Computed properties of La2Rh2PdGa3 (Amm2)

This crystal was derived from La2Rh2PdSi3 (Amm2; itself a constructed crystal) by replacing Si by Ga.

How was it computed?
The geometry is from r2SCAN (VASP, 500 eV cutoff) under symmetry constraints. Values from PBEsol (GPAW) and the machine-learned potential PET-MAD-S 1.6 follow a separate relaxation.

Computing times, on virtual CPUs of a shared Intel Xeon server
Method | k-points | One run
r2SCAN (VASP) | 9×9×9 | not given
PBEsol (GPAW) | 9×9×9 | 32 min on 8 CPUs
PET-MAD-S 1.6 | n/a | under 1 s on 1 CPU
One run is the wall time to compute the 8-atom cell from scratch, at fixed geometry with those k-points, plus any analysis of its bands, orbitals and charges, which differs between methods.

The density of states is a broadened average over interpolated bands, and can be 20% or more from the value at the Fermi level itself.

Where are the atoms?
{"space_group": "Amm2 (No. 38)", "abc_angstrom": [4.409, 4.232, 17.622], "angles": [90, 90, 90], "sites": [["Ga", "2a", 0, 0, 0.2168], ["Ga", "2b", 0.5, 0, 0.5783], ["Ga", "2b", 0.5, 0, 0.43], ["Rh", "2a", 0, 0, 0.6451], ["Rh", "2b", 0.5, 0, 0.1486], ["Pd", "2a", 0, 0, 0.3614], ["La", "2a", 0, 0, 0.0077], ["La", "2b", 0.5, 0, 0.7864]]}

What does the calculation predict?
Formation energy (eV/atom): r2SCAN gives −0.896, PBEsol gives −0.807, PET-MAD-S 1.6 gives −0.907
Volume per atom (Å³): r2SCAN gives 20.55, PBEsol gives 20.06, PET-MAD-S 1.6 gives 20.47
Bulk modulus (GPa): PET-MAD-S 1.6 gives 85
Density of states at E_F (states/eV per atom): r2SCAN gives 0.64, PBEsol gives 0.70

It has no band gap in r2SCAN, and the states at the Fermi level are mainly La d, Rh d and Ga p. r2SCAN in the program GPAW has no result, as it didn't converge within the allowed steps.

What is known of its stability?
At 0 K, PET-MAD-S 1.6 finds no imaginary vibration in a supercell of 32 atoms.